Relaxed structures from a DFT study of these cases:
- MoO2Cl2 adsorbed on a full inhibitor layer of trimethoxy(phenyl)silane (bound by SiPh(OMe)3 → SiC9H13O3* + ½ H2; 1.3 per nm²) on bare Mo(110)
- the reaction MoO2Cl2 → MoO2Cl* + Cl* at a full inhibitor layer of trimethoxy(phenyl)silane (bound by SiPh(OMe)3 → SiC9H13O3* + ½ H2; 1.3 per nm²) on bare Mo(110)
- MoO2Cl2 adsorbed on a full inhibitor layer of trimethoxy(phenyl)silane (bound by SiPh(OMe)3 → SiC9H13O3* + ½ H2; 1.3 per nm²), less one molecule per cell, on bare Mo(110)
- the reaction MoO2Cl2 → MoO2Cl* + Cl* at a full inhibitor layer of trimethoxy(phenyl)silane (bound by SiPh(OMe)3 → SiC9H13O3* + ½ H2; 1.3 per nm²), less one molecule per cell, on bare Mo(110)

They can include metastable forms and reference structures, such as a clean host or a free molecule. Learned potentials proposed many of the starting structures, and made any amorphous part.

A slab (C18Cl2H26Mo89O8Si2), relaxed in r2SCAN+rVV10 with the first 44 atoms held:
145
Lattice="12.9631 0 0 -6.1003 11.8623 0 0 0 25" pbc="T T F"
Mo 6.482 0 6
Mo 9.15 0.539 6
Mo 11.819 1.078 6
Mo 1.525 1.618 6
Mo 4.194 2.157 6
Mo 6.863 2.696 6
Mo 9.532 3.235 6
Mo -0.762 3.774 6
Mo 1.906 4.314 6
Mo 4.575 4.853 6
Mo 7.244 5.392 6
Mo -3.05 5.931 6
Mo -0.381 6.47 6
Mo 2.288 7.01 6
Mo 4.957 7.549 6
Mo 7.625 8.088 6
Mo -2.669 8.627 6
Mo 0 9.166 6
Mo 2.669 9.706 6
Mo 5.338 10.245 6
Mo -4.957 10.784 6
Mo -2.288 11.323 6
Mo 0 0 8.223
Mo 2.669 0.539 8.223
Mo 5.338 1.078 8.223
Mo 8.007 1.618 8.223
Mo 10.676 2.157 8.223
Mo 0.381 2.696 8.223
Mo 3.05 3.235 8.223
Mo 5.719 3.774 8.223
Mo 8.388 4.314 8.223
Mo -1.906 4.853 8.223
Mo 0.763 5.392 8.223
Mo 3.431 5.931 8.223
Mo 6.1 6.47 8.223
Mo 8.769 7.01 8.223
Mo -1.525 7.549 8.223
Mo 1.144 8.088 8.223
Mo 3.813 8.627 8.223
Mo 6.482 9.166 8.223
Mo -3.813 9.706 8.223
Mo -1.144 10.245 8.223
Mo 1.525 10.784 8.223
Mo 4.194 11.323 8.223
Mo -0.788 3.795 10.439
Mo 9.914 5.922 10.44
Mo -0.382 6.485 10.449
Mo 2.292 6.989 10.443
Mo 7.625 8.081 10.439
Mo 0.009 9.166 10.423
Mo -2.263 11.303 10.396
Mo 6.487 0.014 10.458
Mo 9.137 0.526 10.491
Mo 11.815 1.087 10.47
Mo 1.519 1.626 10.457
Mo 4.222 2.17 10.47
Mo 6.859 2.7 10.458
Mo 9.5 3.224 10.477
Mo 1.895 4.319 10.472
Mo 4.581 4.863 10.5
Mo 7.259 5.386 10.479
Mo 4.946 7.555 10.45
Mo -2.674 8.614 10.468
Mo 2.68 9.694 10.46
Mo 5.34 10.271 10.453
Mo -4.957 10.773 10.459
Mo 2.723 0.5 12.478
Mo 3.807 8.631 12.542
Mo 5.341 1.138 12.614
Mo 10.691 2.156 12.572
Mo 8.381 4.325 12.57
Mo -1.894 4.868 12.555
Mo 0.77 5.376 12.588
Mo -1.545 7.508 12.582
Mo 1.124 8.102 12.639
Mo 6.444 9.109 12.62
Mo -1.117 10.21 12.629
Mo 0.034 0.021 12.726
Mo 7.979 1.635 12.7
Mo 0.316 2.737 12.719
Mo 3.002 3.191 12.727
Mo 5.736 3.809 12.699
Mo 3.396 5.904 12.668
Mo 6.09 6.455 12.717
Mo 8.784 7.074 12.727
Mo -3.838 9.727 12.654
Mo 1.516 10.811 12.696
Mo 4.253 11.349 12.685
O 3.725 1.546 13.983
O -4.377 11.356 13.993
C 11.197 0.429 14.526
C 2.473 4.983 14.489
Mo 1.708 1.474 14.557
C -0.564 8.545 14.601
C 5.866 8.032 14.747
C 8.288 8.575 14.745
C 1.807 9.236 14.716
C 7.584 6.221 14.769
C 0.83 8.187 14.816
C 6.901 9.022 14.819
C -1.012 9.914 14.822
C -0.019 10.941 14.774
H 10.925 1.434 14.89
H 2.712 3.998 14.938
H 1.5 5.258 14.927
O 3.465 5.961 14.907
C 6.176 6.604 14.879
C 8.624 7.189 14.931
H -1.286 7.757 14.875
C 1.408 10.644 14.867
O 4.092 11.318 14.92
H 12.133 0.18 15.049
O 8.349 1.517 15.024
H 5.764 0.063 15.107
O 5.357 3.908 15.058
H 7.831 5.199 15.051
H 4.877 8.341 15.083
H 2.813 8.986 15.053
H -3.938 9.288 15.107
Cl -0.003 3.037 15.242
H 1.08 7.268 15.33
H 6.699 9.965 15.313
H -1.949 10.12 15.325
H -3.409 6.902 15.403
H 9.555 3.136 15.512
Si 4.95 5.45 15.502
Si 2.603 11.829 15.495
H 5.948 2.021 15.579
H 7.803 3.369 15.699
C 8.624 2.673 15.847
C 5.358 2.817 16.023
H 4.342 2.47 16.202
Cl 2.146 1.068 16.88
H 8.688 2.375 16.892
H 5.806 3.159 16.954
O 8.86 0.1 17.114
O 4.76 5.343 17.118
H 3.431 6.878 17.58
H 3.973 10.353 17.641
H 5.156 7.26 17.827
H 2.218 10.084 17.83
C 4.397 6.475 17.901
C 3.023 10.819 17.923
H 4.317 6.153 18.938
H 3.086 11.149 18.958

A slab (C18Cl2H26Mo89O8Si2), relaxed in r2SCAN+rVV10 with the first 44 atoms held:
145
Lattice="12.9631 0 0 -6.1003 11.8623 0 0 0 25" pbc="T T F"
Mo 6.482 0 6
Mo 9.15 0.539 6
Mo 11.819 1.078 6
Mo 1.525 1.618 6
Mo 4.194 2.157 6
Mo 6.863 2.696 6
Mo 9.532 3.235 6
Mo -0.762 3.774 6
Mo 1.906 4.314 6
Mo 4.575 4.853 6
Mo 7.244 5.392 6
Mo -3.05 5.931 6
Mo -0.381 6.47 6
Mo 2.288 7.01 6
Mo 4.957 7.549 6
Mo 7.625 8.088 6
Mo -2.669 8.627 6
Mo 0 9.166 6
Mo 2.669 9.706 6
Mo 5.338 10.245 6
Mo -4.957 10.784 6
Mo -2.288 11.323 6
Mo 0 0 8.223
Mo 2.669 0.539 8.223
Mo 5.338 1.078 8.223
Mo 8.007 1.618 8.223
Mo 10.676 2.157 8.223
Mo 0.381 2.696 8.223
Mo 3.05 3.235 8.223
Mo 5.719 3.774 8.223
Mo 8.388 4.314 8.223
Mo -1.906 4.853 8.223
Mo 0.763 5.392 8.223
Mo 3.431 5.931 8.223
Mo 6.1 6.47 8.223
Mo 8.769 7.01 8.223
Mo -1.525 7.549 8.223
Mo 1.144 8.088 8.223
Mo 3.813 8.627 8.223
Mo 6.482 9.166 8.223
Mo -3.813 9.706 8.223
Mo -1.144 10.245 8.223
Mo 1.525 10.784 8.223
Mo 4.194 11.323 8.223
Mo 6.854 2.692 10.447
Mo 9.902 5.93 10.409
Mo 2.29 6.988 10.436
Mo 7.632 8.091 10.424
Mo -0.004 9.17 10.423
Mo 2.666 9.678 10.449
Mo 5.34 10.258 10.431
Mo -2.285 11.328 10.426
Mo 6.469 0.008 10.452
Mo 9.13 0.526 10.473
Mo 11.827 1.077 10.479
Mo 1.523 1.621 10.462
Mo 4.193 2.156 10.503
Mo 9.505 3.232 10.458
Mo -0.779 3.787 10.452
Mo 1.897 4.308 10.497
Mo 4.597 4.859 10.486
Mo 7.255 5.385 10.461
Mo -0.388 6.466 10.468
Mo 4.965 7.571 10.45
Mo -2.667 8.625 10.453
Mo -4.938 10.802 10.484
Mo 8.399 4.309 12.548
Mo 3.827 8.632 12.541
Mo 5.358 1.093 12.553
Mo 10.665 2.115 12.573
Mo -1.905 4.803 12.585
Mo 0.799 5.372 12.642
Mo 3.434 5.947 12.625
Mo -1.513 7.505 12.559
Mo -3.805 9.722 12.556
Mo -1.115 10.213 12.618
Mo 4.191 11.305 12.607
Mo -0.002 0.065 12.657
Mo 7.996 1.616 12.68
Mo 3.012 3.222 12.656
Mo 5.713 3.766 12.693
Mo 6.138 6.471 12.701
Mo 8.78 7.02 12.653
Mo 1.126 8.057 12.662
Mo 6.512 9.173 12.659
Mo 1.501 10.775 12.694
Mo 2.669 0.53 12.75
Mo 0.411 2.655 12.822
C 11.136 0.505 14.328
C 2.624 4.939 14.395
Cl -0.57 4.4 14.625
C -0.367 8.297 14.633
C 8.177 8.789 14.624
H 10.893 1.521 14.724
H 2.978 3.923 14.691
C 1.931 9.175 14.705
H 12.09 0.263 14.812
C 7.681 6.371 14.779
C 8.649 7.425 14.834
C 5.835 8.057 14.769
C -0.907 9.644 14.801
C 0.009 10.748 14.778
O 4.093 11.373 14.839
O 3.584 5.93 14.858
C 6.249 6.654 14.871
H -1.028 7.475 14.937
C 1.041 8.061 14.852
C 6.784 9.121 14.855
H -4.081 9.581 14.905
C 1.454 10.556 14.86
O 8.264 1.455 14.982
O 5.507 3.946 15.018
H 1.721 5.072 14.989
H 2.966 8.995 15
H 8.008 5.392 15.121
H 4.825 8.281 15.104
Cl 3.221 0.171 15.185
H -0.362 11.696 15.155
Mo 1.415 1.616 15.254
H 1.394 7.148 15.312
H -3.376 7.257 15.347
H 6.522 10.055 15.338
H 5.787 1.961 15.419
H -1.831 9.749 15.354
H 7.802 3.381 15.482
Si 5.056 5.476 15.507
Si 2.61 11.784 15.479
H 9.52 2.973 15.669
C 8.499 2.613 15.811
C 5.324 2.816 15.908
O 0.221 0.712 16.116
H 4.262 2.634 16.066
O 1.934 2.977 16.176
H 8.322 2.357 16.856
H 5.809 3.022 16.862
O 4.871 5.419 17.114
O 2.808 11.851 17.088
H 4.839 11.465 17.387
H 3.01 4.559 17.527
H 10.459 1.288 17.62
H 3.096 6.331 17.698
C 10.145 0.25 17.76
C 3.639 5.393 17.843
H 9.988 0.065 18.821
H 3.888 5.287 18.898

A slab (C18Cl2H26Mo89O8Si2), relaxed in r2SCAN+rVV10 with the first 44 atoms held:
145
Lattice="12.9631 0 0 -6.1003 11.8623 0 0 0 25" pbc="T T F"
Mo 6.482 0 6
Mo 9.15 0.539 6
Mo 11.819 1.078 6
Mo 1.525 1.618 6
Mo 4.194 2.157 6
Mo 6.863 2.696 6
Mo 9.532 3.235 6
Mo -0.762 3.774 6
Mo 1.906 4.314 6
Mo 4.575 4.853 6
Mo 7.244 5.392 6
Mo -3.05 5.931 6
Mo -0.381 6.47 6
Mo 2.288 7.01 6
Mo 4.957 7.549 6
Mo 7.625 8.088 6
Mo -2.669 8.627 6
Mo 0 9.166 6
Mo 2.669 9.706 6
Mo 5.338 10.245 6
Mo -4.957 10.784 6
Mo -2.288 11.323 6
Mo 0 0 8.223
Mo 2.669 0.539 8.223
Mo 5.338 1.078 8.223
Mo 8.007 1.618 8.223
Mo 10.676 2.157 8.223
Mo 0.381 2.696 8.223
Mo 3.05 3.235 8.223
Mo 5.719 3.774 8.223
Mo 8.388 4.314 8.223
Mo -1.906 4.853 8.223
Mo 0.763 5.392 8.223
Mo 3.431 5.931 8.223
Mo 6.1 6.47 8.223
Mo 8.769 7.01 8.223
Mo -1.525 7.549 8.223
Mo 1.144 8.088 8.223
Mo 3.813 8.627 8.223
Mo 6.482 9.166 8.223
Mo -3.813 9.706 8.223
Mo -1.144 10.245 8.223
Mo 1.525 10.784 8.223
Mo 4.194 11.323 8.223
Mo -0.789 3.795 10.437
Mo 9.913 5.922 10.439
Mo -0.382 6.485 10.448
Mo 2.291 6.99 10.443
Mo 4.947 7.556 10.45
Mo 7.624 8.082 10.439
Mo 0.01 9.167 10.424
Mo -2.263 11.304 10.397
Mo 6.487 0.014 10.458
Mo 9.137 0.525 10.491
Mo 11.815 1.087 10.47
Mo 1.52 1.625 10.458
Mo 4.222 2.169 10.471
Mo 6.86 2.7 10.457
Mo 9.5 3.223 10.477
Mo 1.895 4.317 10.471
Mo 4.581 4.863 10.5
Mo 7.258 5.386 10.478
Mo -2.674 8.615 10.469
Mo 2.68 9.694 10.461
Mo 5.341 10.271 10.454
Mo -4.956 10.773 10.46
Mo 2.725 0.497 12.483
Mo 3.806 8.631 12.542
Mo 5.345 1.14 12.613
Mo 10.687 2.158 12.568
Mo 8.376 4.325 12.571
Mo -1.893 4.868 12.553
Mo 0.768 5.374 12.587
Mo -1.544 7.51 12.581
Mo 1.125 8.102 12.639
Mo 6.448 9.104 12.625
Mo -1.115 10.208 12.633
Mo 0.03 0.015 12.723
Mo 7.984 1.634 12.701
Mo 0.313 2.734 12.717
Mo 2.995 3.187 12.73
Mo 5.731 3.81 12.699
Mo 3.396 5.908 12.661
Mo 6.088 6.457 12.719
Mo 8.784 7.073 12.726
Mo -3.84 9.73 12.654
Mo 1.518 10.814 12.697
Mo 4.258 11.346 12.689
O 3.736 1.54 13.982
O -4.387 11.374 14.01
C 11.217 0.396 14.543
C 2.46 4.973 14.466
Mo 1.711 1.488 14.559
C -0.568 8.554 14.596
C 8.297 8.56 14.741
C 1.806 9.235 14.716
C 7.586 6.206 14.761
C 5.874 8.022 14.756
C 0.825 8.19 14.813
C 6.91 9.01 14.822
C -1.01 9.924 14.823
C -0.012 10.948 14.775
H 10.948 1.398 14.909
H 2.696 3.978 14.901
H 1.484 5.238 14.908
O 3.447 5.942 14.907
C 6.178 6.592 14.885
C 8.629 7.173 14.927
H -1.293 7.769 14.871
C 1.414 10.645 14.868
O 4.099 11.292 14.917
O 8.377 1.511 15.032
O 5.345 3.917 15.019
H 7.832 5.184 15.04
H 5.775 0.072 15.106
H 12.146 0.134 15.07
H 4.889 8.333 15.102
H 2.811 8.98 15.054
H -3.926 9.269 15.104
Cl -0.029 3.024 15.24
H 1.071 7.272 15.33
H 6.712 9.951 15.322
H -1.945 10.134 15.328
H -3.406 6.883 15.401
H 6.07 2.074 15.539
H 9.627 3.101 15.515
Si 4.938 5.459 15.51
Si 2.618 11.818 15.501
H 7.884 3.381 15.704
C 8.685 2.662 15.852
C 5.42 2.826 15.978
H 4.431 2.403 16.143
Cl 2.238 1.246 16.898
H 8.742 2.366 16.897
H 5.839 3.195 16.914
O 8.885 0.09 17.117
O 4.765 5.435 17.124
H 2.722 5.616 17.483
H 3.369 3.968 17.664
H 4.068 10.403 17.657
C 3.582 5.03 17.817
H 2.328 10.046 17.823
C 3.094 10.82 17.927
H 3.743 5.21 18.879
H 3.126 11.151 18.964

A slab (C18Cl2H26Mo89O8Si2), relaxed in r2SCAN+rVV10 with the first 44 atoms held:
145
Lattice="12.9631 0 0 -6.1003 11.8623 0 0 0 25" pbc="T T F"
Mo 6.482 0 6
Mo 9.15 0.539 6
Mo 11.819 1.078 6
Mo 1.525 1.618 6
Mo 4.194 2.157 6
Mo 6.863 2.696 6
Mo 9.532 3.235 6
Mo -0.762 3.774 6
Mo 1.906 4.314 6
Mo 4.575 4.853 6
Mo 7.244 5.392 6
Mo -3.05 5.931 6
Mo -0.381 6.47 6
Mo 2.288 7.01 6
Mo 4.957 7.549 6
Mo 7.625 8.088 6
Mo -2.669 8.627 6
Mo 0 9.166 6
Mo 2.669 9.706 6
Mo 5.338 10.245 6
Mo -4.957 10.784 6
Mo -2.288 11.323 6
Mo 0 0 8.223
Mo 2.669 0.539 8.223
Mo 5.338 1.078 8.223
Mo 8.007 1.618 8.223
Mo 10.676 2.157 8.223
Mo 0.381 2.696 8.223
Mo 3.05 3.235 8.223
Mo 5.719 3.774 8.223
Mo 8.388 4.314 8.223
Mo -1.906 4.853 8.223
Mo 0.763 5.392 8.223
Mo 3.431 5.931 8.223
Mo 6.1 6.47 8.223
Mo 8.769 7.01 8.223
Mo -1.525 7.549 8.223
Mo 1.144 8.088 8.223
Mo 3.813 8.627 8.223
Mo 6.482 9.166 8.223
Mo -3.813 9.706 8.223
Mo -1.144 10.245 8.223
Mo 1.525 10.784 8.223
Mo 4.194 11.323 8.223
Mo 1.531 1.62 10.442
Mo -0.78 3.801 10.438
Mo 9.907 5.926 10.434
Mo 7.615 8.087 10.436
Mo 0.009 9.167 10.421
Mo 5.333 10.272 10.449
Mo -2.277 11.317 10.415
Mo 6.479 0.017 10.466
Mo 9.133 0.531 10.493
Mo 11.805 1.077 10.45
Mo 4.229 2.174 10.472
Mo 6.865 2.705 10.458
Mo 9.513 3.234 10.467
Mo 1.92 4.329 10.458
Mo 4.581 4.87 10.503
Mo 7.259 5.388 10.471
Mo -0.382 6.466 10.476
Mo 2.278 6.984 10.463
Mo 4.936 7.555 10.452
Mo -2.673 8.611 10.473
Mo 2.677 9.699 10.458
Mo -4.964 10.767 10.457
Mo 2.718 0.493 12.466
Mo 3.794 8.641 12.542
Mo 5.33 1.151 12.618
Mo 10.763 2.15 12.596
Mo 0.439 2.645 12.61
Mo 8.393 4.325 12.572
Mo -1.902 4.775 12.61
Mo -1.547 7.551 12.565
Mo 1.128 8.122 12.645
Mo 6.435 9.106 12.614
Mo -1.128 10.205 12.643
Mo 7.997 1.657 12.685
Mo 3.038 3.248 12.74
Mo 5.745 3.817 12.69
Mo 0.752 5.365 12.691
Mo 3.376 5.904 12.695
Mo 6.099 6.463 12.714
Mo 8.781 7.071 12.696
Mo -3.865 9.744 12.65
Mo 1.514 10.826 12.694
Mo 4.244 11.353 12.681
Mo -6.096 11.853 12.728
O 3.632 1.612 13.982
O -4.446 11.444 14.019
C 11.207 0.496 14.505
Mo 1.606 1.584 14.54
C 2.542 4.962 14.571
C -0.647 8.682 14.644
C 7.639 6.208 14.741
C 8.367 8.554 14.74
C 1.754 9.293 14.726
C -0.017 11.055 14.725
Cl -0.893 5.318 14.785
C 5.937 8.037 14.766
C 0.742 8.277 14.821
C 6.984 9.013 14.818
C -1.044 10.062 14.837
H 10.96 1.514 14.87
O 3.529 5.974 14.929
C 6.236 6.605 14.879
C 8.692 7.163 14.904
H -1.386 7.937 14.949
C 1.401 10.715 14.857
O 4.098 11.387 14.926
H 5.801 0.199 15.028
H 12.136 0.23 15.027
O 8.362 1.574 15.031
H 2.865 3.982 14.972
H 7.877 5.18 15.013
O 5.4 3.917 15.078
H 1.608 5.191 15.086
H 4.957 8.356 15.117
H 2.751 9.014 15.068
H -3.843 9.255 15.098
H -3.333 6.852 15.345
H 0.957 7.355 15.347
H 6.791 9.966 15.296
H -1.978 10.318 15.323
H 9.513 3.266 15.358
Si 8.707 0.021 15.494
Si 5.012 5.468 15.518
H 5.992 2.04 15.622
C 8.696 2.725 15.842
H 7.816 3.362 15.889
C 5.364 2.827 16.03
H 4.343 2.464 16.142
Cl 0.716 2.388 16.514
H 8.979 2.403 16.842
H 5.746 3.166 16.991
O 8.852 0.136 17.118
O 4.828 5.359 17.138
H 3.488 6.885 17.595
H 4.033 10.443 17.645
H 5.211 7.288 17.823
H 2.292 10.072 17.765
C 4.46 6.496 17.911
C 3.05 10.849 17.905
H 4.394 6.185 18.953
H 3.059 11.152 18.951

A slab (C9Cl2H13Mo89O5Si), relaxed in r2SCAN+rVV10 with the first 44 atoms held:
119
Lattice="12.9631 0 0 -6.1003 11.8623 0 0 0 25" pbc="T T F"
Mo 6.482 0 6
Mo 9.15 0.539 6
Mo 11.819 1.078 6
Mo 1.525 1.618 6
Mo 4.194 2.157 6
Mo 6.863 2.696 6
Mo 9.532 3.235 6
Mo -0.762 3.774 6
Mo 1.906 4.314 6
Mo 4.575 4.853 6
Mo 7.244 5.392 6
Mo -3.05 5.931 6
Mo -0.381 6.47 6
Mo 2.288 7.01 6
Mo 4.957 7.549 6
Mo 7.625 8.088 6
Mo -2.669 8.627 6
Mo 0 9.166 6
Mo 2.669 9.706 6
Mo 5.338 10.245 6
Mo -4.957 10.784 6
Mo -2.288 11.323 6
Mo 0 0 8.223
Mo 2.669 0.539 8.223
Mo 5.338 1.078 8.223
Mo 8.007 1.618 8.223
Mo 10.676 2.157 8.223
Mo 0.381 2.696 8.223
Mo 3.05 3.235 8.223
Mo 5.719 3.774 8.223
Mo 8.388 4.314 8.223
Mo -1.906 4.853 8.223
Mo 0.763 5.392 8.223
Mo 3.431 5.931 8.223
Mo 6.1 6.47 8.223
Mo 8.769 7.01 8.223
Mo -1.525 7.549 8.223
Mo 1.144 8.088 8.223
Mo 3.813 8.627 8.223
Mo 6.482 9.166 8.223
Mo -3.813 9.706 8.223
Mo -1.144 10.245 8.223
Mo 1.525 10.784 8.223
Mo 4.194 11.323 8.223
Mo 6.438 0.02 10.426
Mo 1.528 1.612 10.447
Mo 4.178 2.172 10.448
Mo 9.914 5.922 10.431
Mo 7.619 8.083 10.433
Mo 2.689 9.662 10.432
Mo 5.325 10.255 10.45
Mo -2.3 11.327 10.449
Mo 9.154 0.554 10.452
Mo 11.81 1.064 10.464
Mo 6.858 2.689 10.466
Mo 9.528 3.24 10.454
Mo -0.767 3.77 10.455
Mo 1.898 4.323 10.47
Mo 4.591 4.859 10.49
Mo 7.255 5.381 10.455
Mo -0.372 6.484 10.49
Mo 2.285 6.99 10.453
Mo 4.957 7.56 10.464
Mo -2.661 8.627 10.474
Mo 0.003 9.177 10.47
Mo -4.965 10.771 10.459
Mo 1.51 10.842 12.479
Mo 12.955 0.006 12.58
Mo 2.679 0.526 12.593
Mo 5.354 1.035 12.617
Mo 8.058 1.645 12.628
Mo 10.658 2.15 12.598
Mo 0.347 2.642 12.606
Mo 2.996 3.176 12.592
Mo 8.373 4.305 12.581
Mo -1.897 4.816 12.588
Mo 0.739 5.32 12.612
Mo 3.406 5.902 12.647
Mo -1.533 7.504 12.566
Mo 3.79 8.641 12.57
Mo -3.797 9.738 12.608
Mo 5.714 3.74 12.666
Mo 6.096 6.453 12.7
Mo 8.757 7.003 12.669
Mo 6.5 9.144 12.669
Mo 4.22 11.347 12.687
Mo 1.174 8.147 12.755
Mo -1.27 10.158 12.848
O 6.979 0.407 13.892
C 2.508 4.773 14.4
C 8.161 8.677 14.648
Mo 0.963 10.079 14.662
H 2.771 3.747 14.759
C 7.625 6.263 14.764
C 8.607 7.308 14.847
C 5.798 7.97 14.764
O -0.864 10.388 14.75
O 5.488 3.809 14.941
H 1.553 5.022 14.896
O 3.504 5.733 14.869
C 6.19 6.562 14.867
C 6.767 9.022 14.857
H -4.071 9.456 14.924
H 7.939 5.268 15.088
H 4.783 8.213 15.079
Cl 3.43 10.569 15.088
H -3.403 7.114 15.325
Cl 0.994 7.768 15.276
H 6.496 9.964 15.319
Si 5.018 5.314 15.45
H 4.975 1.881 15.488
H 6.702 2.292 15.631
C 5.688 2.651 15.793
H 5.527 2.937 16.83
O 4.846 5.139 17.059
H 3.453 6.608 17.556
H 5.158 7.047 17.837
C 4.429 6.233 17.878
H 4.355 5.872 18.902

A slab (C9Cl2H13Mo89O5Si), relaxed in r2SCAN+rVV10 with the first 44 atoms held:
119
Lattice="12.9631 0 0 -6.1003 11.8623 0 0 0 25" pbc="T T F"
Mo 6.482 0 6
Mo 9.15 0.539 6
Mo 11.819 1.078 6
Mo 1.525 1.618 6
Mo 4.194 2.157 6
Mo 6.863 2.696 6
Mo 9.532 3.235 6
Mo -0.762 3.774 6
Mo 1.906 4.314 6
Mo 4.575 4.853 6
Mo 7.244 5.392 6
Mo -3.05 5.931 6
Mo -0.381 6.47 6
Mo 2.288 7.01 6
Mo 4.957 7.549 6
Mo 7.625 8.088 6
Mo -2.669 8.627 6
Mo 0 9.166 6
Mo 2.669 9.706 6
Mo 5.338 10.245 6
Mo -4.957 10.784 6
Mo -2.288 11.323 6
Mo 0 0 8.223
Mo 2.669 0.539 8.223
Mo 5.338 1.078 8.223
Mo 8.007 1.618 8.223
Mo 10.676 2.157 8.223
Mo 0.381 2.696 8.223
Mo 3.05 3.235 8.223
Mo 5.719 3.774 8.223
Mo 8.388 4.314 8.223
Mo -1.906 4.853 8.223
Mo 0.763 5.392 8.223
Mo 3.431 5.931 8.223
Mo 6.1 6.47 8.223
Mo 8.769 7.01 8.223
Mo -1.525 7.549 8.223
Mo 1.144 8.088 8.223
Mo 3.813 8.627 8.223
Mo 6.482 9.166 8.223
Mo -3.813 9.706 8.223
Mo -1.144 10.245 8.223
Mo 1.525 10.784 8.223
Mo 4.194 11.323 8.223
Mo 1.528 1.61 10.442
Mo 6.824 2.703 10.432
Mo 9.911 5.918 10.441
Mo 7.616 8.072 10.43
Mo 5.348 10.23 10.428
Mo -2.289 11.33 10.45
Mo 6.476 -0.001 10.478
Mo 9.157 0.539 10.486
Mo 11.83 1.079 10.454
Mo 4.193 2.157 10.451
Mo 9.512 3.239 10.453
Mo -0.78 3.767 10.465
Mo 1.907 4.316 10.456
Mo 4.577 4.869 10.497
Mo 7.251 5.384 10.46
Mo -0.4 6.465 10.455
Mo 2.28 6.997 10.456
Mo 4.938 7.55 10.456
Mo -2.684 8.615 10.461
Mo 0.003 9.163 10.461
Mo 2.679 9.707 10.484
Mo -4.949 10.775 10.454
Mo 0.023 0.046 12.597
Mo 2.708 0.535 12.595
Mo 8.013 1.672 12.592
Mo 0.376 2.705 12.568
Mo 2.999 3.183 12.601
Mo 5.693 3.744 12.644
Mo 8.372 4.315 12.587
Mo -1.9 4.825 12.58
Mo 0.753 5.336 12.643
Mo -1.529 7.504 12.604
Mo 1.061 8.049 12.562
Mo 3.695 8.658 12.642
Mo 6.499 9.129 12.64
Mo -3.807 9.726 12.608
Mo -1.196 10.15 12.579
Mo 4.315 11.307 12.567
Mo 5.353 0.988 12.675
Mo 10.635 2.141 12.749
Mo 3.377 5.94 12.671
Mo 6.082 6.47 12.701
Mo 8.755 7.013 12.669
Mo 1.456 10.733 12.763
O 6.949 0.501 14.003
O 3.143 10.316 13.992
C 2.478 4.813 14.424
Mo 9.043 0.502 14.497
C 8.13 8.699 14.63
C 5.766 7.996 14.745
Cl 11.568 0.682 14.759
H 2.753 3.794 14.784
C 7.594 6.286 14.763
C 8.577 7.331 14.842
C 6.736 9.049 14.831
O 5.428 3.837 14.943
H 1.521 5.058 14.919
O 3.474 5.782 14.888
C 6.161 6.587 14.867
H -4.107 9.482 14.908
H 7.904 5.292 15.099
H 4.751 8.241 15.061
H -3.441 7.143 15.339
H 6.473 9.993 15.292
H 4.617 1.992 15.421
Si 4.99 5.344 15.462
H 6.377 2.164 15.696
C 5.411 2.649 15.788
Cl 8.872 1.898 16.372
H 5.226 2.945 16.817
O 4.836 5.184 17.073
H 3.535 6.692 17.68
H 5.27 7.084 17.809
C 4.524 6.291 17.916
H 4.529 5.937 18.945
